Relaxed structures from a DFT study of interstitial H in amorphous In-Ga-Zn oxide (In:Ga:Zn = 5:1:3)

They can include metastable forms and reference structures, such as a clean host or a free molecule. Learned potentials proposed many of the starting structures, and made any amorphous part.

A periodic cell (Ga8In40O96Zn24), relaxed in r2SCAN:
168
Lattice="13.0195 0 0 0 13.0195 0 0 0 13.0195" pbc="T T T"
O 5.55 0.513 0.122
In 12.823 6.306 0.092
O 10.821 10.459 0.084
O 0.567 8.442 0.18
In 1.262 1.113 0.281
In 2.754 8.907 0.315
O 11.073 7.276 0.424
In 8.943 7.3 0.521
O 6.947 7.952 0.518
O 12.187 0.539 0.618
O 9.49 2.338 0.584
In 11.595 2.756 0.662
O 3.964 5.155 0.671
In 3.868 12.368 0.657
In 7.867 3.743 0.844
Ga 6.269 9.617 0.877
O 2.499 10.871 0.852
In 2.06 4.244 0.994
In 5.154 6.879 0.995
O 5.864 3.126 1.25
O 0.564 2.775 1.424
In 11.827 9.091 1.373
Zn 9.079 0.638 1.511
Zn 9.365 10.77 1.52
O 4.736 8.949 1.675
O 7.386 10.901 1.651
O 0.655 5.789 1.949
O 2.393 0.598 2.011
Zn 5.753 1.231 2.025
O 9.667 8.924 1.997
O 11.073 4.021 2.256
Zn 12.108 12.685 2.361
O 2.179 8.623 2.507
Zn 1.613 10.693 2.54
O 10.13 12.328 2.53
O 8.832 6.295 2.569
O 12.708 10.81 2.557
O 4.856 12.53 2.63
O 7.564 0.683 2.725
O 2.777 3.498 2.792
In 4.739 4.109 2.787
O 5.6 5.983 2.777
O 7.851 3.993 2.927
Zn 0.954 7.38 3.228
Ga 1.623 2.043 3.283
Ga 9.654 4.405 3.36
O 12.094 8.273 3.373
O 0.126 0.805 3.544
In 12.593 4.776 3.483
In 6.638 11.786 3.459
In 10.088 7.601 3.602
In 3.898 9.259 3.574
O 5.497 2.249 3.704
Zn 7.244 5.974 3.688
Zn 3.281 12.8 3.809
In 7.584 2.232 4.193
O 2.68 10.986 4.156
O 0.688 3.323 4.432
O 10.748 5.623 4.353
O 5.6 10.274 4.39
Zn 9.69 12.213 4.402
O 9.526 2.867 4.468
In 12.449 10.1 4.569
O 0.751 6.165 4.731
O 2.796 1.378 4.843
O 4.187 4.406 4.989
O 4.463 7.824 5.036
O 7.852 12.364 5.126
Ga 12.764 0.54 5.271
In 2.109 4.611 5.331
O 9.071 8.025 5.348
O 10.507 10.591 5.253
O 10.871 0.463 5.52
O 1.004 9.168 5.518
In 4.638 2.397 5.563
O 6.841 6.001 5.609
O 0.094 11.803 5.776
Zn 4.666 6.094 5.959
Zn 10.213 2.267 6.1
O 6.762 2.61 6.102
In 5.283 9.255 6.178
Zn 10.807 5.655 6.279
Zn 1.234 7.452 6.273
In 1.925 10.79 6.466
O 2.753 6.218 6.644
O 0.32 1.474 6.741
O 11.383 3.845 6.68
Zn 8.209 6.921 6.661
In 10.224 8.918 6.783
O 3.253 12.368 6.802
Ga 7.424 12.013 6.882
In 10.974 11.997 7.018
In 7.104 4.416 7.072
In 2.317 1.116 7.245
O 11.422 7.215 7.163
O 1.529 3.907 7.271
O 9.04 5.212 7.297
O 6.455 10.471 7.298
Ga 12.919 3.177 7.372
O 3.64 9.712 7.415
O 3.981 2.323 7.498
O 11.522 10.094 7.712
O 6.294 0.144 7.786
O 9.371 2.158 7.791
O 5.277 5.37 7.83
Zn 4.59 11.566 7.924
O 8.989 11.808 7.852
Zn 7.598 1.617 8.169
O 8.658 8.241 8.214
O 1.103 7.718 8.252
In 2.014 5.591 8.543
In 10.205 3.896 8.648
O 11.996 12.699 8.64
O 1.455 10.704 8.711
Zn 7.225 9.433 8.832
O 6.844 3.32 8.897
In 4.724 3.569 9.023
O 12.19 3.059 9.096
In 12.229 7.217 9.112
In 2.663 8.84 9.142
O 1.743 0.741 9.31
In 12.404 10.792 9.398
In 5.423 6.719 9.511
O 5.493 8.765 9.506
O 0.259 5.539 9.669
O 7.46 6.231 9.673
O 3.316 6.847 9.728
Ga 8.72 11.887 9.741
Zn 5.785 0.289 9.79
O 10.439 6.063 9.828
Ga 8.979 7.218 9.819
In 12.553 1.17 9.88
O 2.853 4.062 9.934
O 4.454 11.797 9.858
O 7.836 0.512 10.052
O 7.375 10.753 10.209
O 4.74 1.855 10.394
O 12.088 8.886 10.446
In 2.281 11.819 10.389
O 9.359 3.576 10.534
O 10.285 11.225 10.466
In 2.595 2.053 10.728
In 7.395 4.432 10.704
Zn 5.481 10.308 10.746
Zn 0.149 4.104 10.913
O 5.299 4.953 10.85
O 2.411 9.712 11.105
O 10.915 1.083 11.197
O 0.102 11.566 11.269
O 9.065 8.104 11.421
Zn 10.342 9.47 11.384
In 8.938 1.634 11.496
O 0.572 2.204 11.45
Zn 10.199 5.062 11.585
In 3.368 5.634 11.588
Zn 0.486 9.609 11.666
O 2.639 0.092 12.017
O 7.193 2.803 12.009
O 1.405 5.274 12.247
In 11.188 12.297 12.169
In 5.122 2.491 12.416
O 11.811 4.451 12.378
O 3.958 7.533 12.41
O 8.496 5.345 12.635
O 5.575 10.798 12.626
O 3.052 2.719 12.703
Zn 6.99 12.192 12.835
O 8.799 12.783 12.76
